Relaxed crystal structures

ZnAl2B2ON4 (C2/m), relaxed in r2SCAN:
{"group": "C2/m", "cell": {"a": 5.68, "b": 2.657, "c": 11.723, "beta": 90.79}, "sites": [["Zn", "2a", 0, 0, 0], ["Al", "4i", 0.4353, 0, 0.3813], ["B", "4i", 0.2876, 0, 0.8077], ["O", "2c", 0, 0, 0.5], ["N", "4i", 0.1925, 0, 0.1322], ["N", "4i", 0.2553, 0, 0.6844]]}

ZnAl2B2ON4 (P21), relaxed in r2SCAN:
{"group": "P2_1", "cell": {"a": 3.06, "b": 4.423, "c": 14.108, "beta": 85.4}, "sites": [["Zn", "2a", 0.2268, 0, 0.063], ["O", "2a", 0.7271, 0.2921, 0.062], ["Al", "2a", 0.6865, 0.5083, 0.1709], ["N", "2a", 0.1854, 0.74, 0.1741], ["Al", "2a", 0.1385, -0.0398, 0.2867], ["N", "2a", 0.6452, 0.2502, 0.2766], ["B", "2a", 0.611, 0.4145, 0.3661], ["N", "2a", 0.6337, 0.7456, 0.3674], ["B", "2a", 0.5476, 0.9084, 0.4565], ["N", "2a", 0.5403, 0.2423, 0.4554]]}

ZnAl2B2ON4 (P21), relaxed in r2SCAN:
{"group": "P2_1", "cell": {"a": 3.16, "b": 4.347, "c": 56.873, "beta": 90.71}, "sites": [["Al", "2a", 0.253, 0, 0.0135], ["N", "2a", 0.7531, 0.2455, 0.0139], ["Al", "2a", 0.7591, 0.508, 0.0404], ["N", "2a", 0.259, 0.7389, 0.0398], ["Zn", "2a", 0.2652, 0.0019, 0.0676], ["O", "2a", 0.7652, 0.2905, 0.0676], ["Zn", "2a", 0.7722, 0.5019, 0.0984], ["O", "2a", 0.2722, 0.7905, 0.0985], ["Al", "2a", 0.2783, 0.0081, 0.1257], ["N", "2a", 0.7784, 0.2389, 0.1262], ["Al", "2a", 0.7844, 0.5, 0.1526], ["N", "2a", 0.2843, 0.7456, 0.1522], ["Al", "2a", 0.2904, 0.0001, 0.1796], ["N", "2a", 0.7905, 0.2456, 0.1799], ["Al", "2a", 0.7965, 0.5081, 0.2065], ["N", "2a", 0.2963, 0.739, 0.2059], ["Zn", "2a", 0.3025, 0.002, 0.2337], ["O", "2a", 0.8025, 0.2904, 0.2336], ["Zn", "2a", 0.8086, 0.5037, 0.2644], ["O", "2a", 0.3093, 0.7905, 0.2646], ["Al", "2a", 0.3174, 0.0106, 0.2917], ["N", "2a", 0.8155, 0.2378, 0.292], ["Al", "2a", 0.8427, 0.4741, 0.3192], ["N", "2a", 0.3337, 0.7465, 0.3181], ["B", "2a", 0.251, 0.9085, 0.3406], ["N", "2a", 0.136, 0.2289, 0.3416], ["B", "2a", 0.2597, 0.3932, 0.3627], ["N", "2a", 0.288, 0.729, 0.3623], ["B", "2a", 0.3707, 0.8957, 0.384], ["N", "2a", 0.3687, 0.2288, 0.384], ["B", "2a", 0.4783, 0.3956, 0.4052], ["N", "2a", 0.4742, 0.7288, 0.4052], ["B", "2a", 0.5897, 0.8957, 0.4263], ["N", "2a", 0.5912, 0.2288, 0.4263], ["B", "2a", 0.7067, 0.3957, 0.4474], ["N", "2a", 0.7061, 0.7289, 0.4474], ["B", "2a", 0.8236, 0.8957, 0.4684], ["N", "2a", 0.8236, 0.2289, 0.4684], ["B", "2a", 0.9412, 0.3957, 0.4895], ["N", "2a", 0.9412, 0.7289, 0.4895]]}

ZnAl2B2ON4 (P21), relaxed in r2SCAN:
{"group": "P2_1", "cell": {"a": 3.109, "b": 4.377, "c": 14.365, "beta": 80.66}, "sites": [["Al", "2a", 0.2103, 0.025, 0.0528], ["N", "2a", 0.7134, 0.2563, 0.0487], ["Zn", "2a", 0.6221, 0.5004, 0.1653], ["O", "2a", 0.1257, 0.8159, 0.1655], ["Al", "2a", 0.0223, 1, 0.2802], ["N", "2a", 0.5242, 0.2609, 0.281], ["B", "2a", 0.5859, 0.4225, 0.3685], ["N", "2a", 0.7046, 0.7403, 0.3693], ["B", "2a", 0.5627, 0.9063, 0.4561], ["N", "2a", 0.5405, 0.2414, 0.4553]]}

ZnAl2B2ON4 (P21), relaxed in r2SCAN:
{"group": "P2_1", "cell": {"a": 9.735, "b": 4.335, "c": 20.486, "beta": 85.9}, "sites": [["Al", "2a", 0.0769, -0.0196, 0.0383], ["Al", "2a", 0.4114, -0.0139, 0.0373], ["Al", "2a", 0.7444, -0.0151, 0.0383], ["N", "2a", 0.2452, 0.2258, 0.0376], ["N", "2a", 0.5772, 0.2303, 0.0377], ["N", "2a", 0.9104, 0.2263, 0.0379], ["Al", "2a", 0.2336, 0.489, 0.111], ["Al", "2a", 0.5667, 0.4894, 0.1129], ["Al", "2a", 0.8982, 0.4845, 0.1134], ["N", "2a", 0.0684, 0.7108, 0.1114], ["N", "2a", 0.3983, 0.7328, 0.1134], ["N", "2a", 0.731, 0.7337, 0.114], ["Zn", "2a", 0.0402, -0.0166, 0.1898], ["Al", "2a", 0.3914, -0.0033, 0.1873], ["Al", "2a", 0.7176, 0, 0.1898], ["O", "2a", 0.2373, 0.2417, 0.1853], ["N", "2a", 0.5519, 0.2273, 0.1873], ["N", "2a", 0.8756, 0.2395, 0.1886], ["Zn", "2a", 0.2054, 0.5483, 0.2588], ["Zn", "2a", 0.5433, 0.5284, 0.2581], ["Zn", "2a", 0.8733, 0.5369, 0.2579], ["O", "2a", 0.0391, 0.7444, 0.2743], ["O", "2a", 0.3731, 0.7665, 0.2587], ["O", "2a", 0.7047, 0.7743, 0.263], ["B", "2a", 0.004, 0.198, 0.4214], ["B", "2a", 0.2557, 0.1969, 0.4043], ["B", "2a", 0.5082, 0.1965, 0.3947], ["B", "2a", 0.7549, 0.1972, 0.4119], ["B", "2a", 0.1295, 0.6985, 0.4137], ["B", "2a", 0.3819, 0.6991, 0.3933], ["B", "2a", 0.6335, 0.6991, 0.3991], ["B", "2a", 0.8789, 0.6983, 0.4196], ["N", "2a", 0.004, 0.5296, 0.4236], ["N", "2a", 0.2555, 0.5297, 0.4009], ["N", "2a", 0.5097, 0.5295, 0.3878], ["N", "2a", 0.7551, 0.5298, 0.4108], ["N", "2a", 0.1306, 1.0301, 0.4158], ["N", "2a", 0.382, 1.03, 0.3965], ["N", "2a", 0.6317, 1.03, 0.4027], ["N", "2a", 0.8779, 1.03, 0.4214]]}

ZnAl2B2ON4 (P21), relaxed in r2SCAN:
{"group": "P2_1", "cell": {"a": 3.124, "b": 4.378, "c": 14.838, "beta": 80.16}, "sites": [["Al", "2a", 0.203, -0.0175, 0.0581], ["O", "2a", 0.725, 0.1872, 0.0308], ["Zn", "2a", 0.5884, 0.5617, 0.1932], ["N", "2a", 0.111, 0.8148, 0.1687], ["Al", "2a", 0.0031, 1.01, 0.2836], ["N", "2a", 0.5036, 0.2637, 0.289], ["B", "2a", 0.5752, 0.4263, 0.3734], ["N", "2a", 0.6972, 0.7441, 0.3724], ["B", "2a", 0.5598, 0.9098, 0.4569], ["N", "2a", 0.5362, 0.2448, 0.457]]}

ZnAl2B2ON4 (P21), relaxed in r2SCAN:
{"group": "P2_1", "cell": {"a": 3.141, "b": 4.421, "c": 14.129, "beta": 80.88}, "sites": [["Al", "2a", 0.211, -0.0104, 0.055], ["N", "2a", 0.7101, 0.2343, 0.0565], ["Al", "2a", 0.635, 0.5, 0.1618], ["N", "2a", 0.1368, 0.7271, 0.1598], ["Zn", "2a", 0.0755, 0.9205, 0.2856], ["O", "2a", 0.5416, 0.2997, 0.2773], ["B", "2a", 0.515, 0.441, 0.367], ["N", "2a", 0.5093, 0.7654, 0.3689], ["B", "2a", 0.4993, 0.9309, 0.4568], ["N", "2a", 0.5026, 0.2642, 0.4542]]}

ZnAl2B2ON4 (P21), relaxed in r2SCAN:
{"group": "P2_1", "cell": {"a": 3.186, "b": 4.339, "c": 28.47, "beta": 90.17}, "sites": [["Zn", "2a", 0.2406, 0, 0.203], ["Zn", "2a", 0.2453, 0.0289, 0.31], ["Al", "2a", 0.2479, 0.0217, 0.419], ["Al", "2a", 0.2507, 0.022, 0.5274], ["Al", "2a", 0.2535, 0.0128, 0.6352], ["Al", "2a", 0.2562, 0.996, 0.7475], ["B", "2a", 0.2062, 0.109, 0.8491], ["B", "2a", 0.2312, 0.6203, 0.895], ["B", "2a", 0.3381, 0.1224, 0.9362], ["B", "2a", 0.4482, 0.6212, 0.9791], ["O", "2a", 0.1163, 0.7886, 0.8556], ["O", "2a", 0.255, 0.2212, 0.6919], ["N", "2a", 0.2439, 0.285, 0.2537], ["N", "2a", 0.2465, 0.2837, 0.3669], ["N", "2a", 0.2493, 0.276, 0.4733], ["N", "2a", 0.2434, 0.2873, 0.8933], ["N", "2a", 0.2522, 0.2771, 0.5822], ["N", "2a", 0.2622, 0.2299, 0.8039], ["N", "2a", 0.3412, 0.7877, 0.9369], ["N", "2a", 0.442, 0.288, 0.9788]]}

ZnAl2B2ON4 (P21), relaxed in r2SCAN:
{"group": "P2_1", "cell": {"a": 3.163, "b": 4.371, "c": 28.18, "beta": 88.75}, "sites": [["Zn", "2a", 0.2962, 0.0546, 0.19], ["Zn", "2a", 0.2874, 0, 0.3078], ["Al", "2a", 0.2659, -0.0084, 0.4182], ["Al", "2a", 0.2446, -0.0082, 0.5276], ["Al", "2a", 0.2236, -0.0176, 0.6361], ["Al", "2a", 0.2019, 0.9655, 0.7483], ["B", "2a", 0.2079, 0.0404, 0.8492], ["B", "2a", 0.2599, 0.551, 0.8934], ["B", "2a", 0.3538, 0.0486, 0.9357], ["B", "2a", 0.4511, 0.5486, 0.9789], ["N", "2a", 0.1822, 0.715, 0.8505], ["O", "2a", 0.2126, 0.1923, 0.6933], ["N", "2a", 0.2982, 0.2539, 0.2513], ["N", "2a", 0.2761, 0.2522, 0.3656], ["N", "2a", 0.2552, 0.245, 0.4731], ["N", "2a", 0.2682, 0.2164, 0.8924], ["N", "2a", 0.2339, 0.2462, 0.5829], ["O", "2a", 0.1913, 0.1833, 0.8044], ["N", "2a", 0.3524, 0.7159, 0.9364], ["N", "2a", 0.449, 0.2158, 0.9785]]}
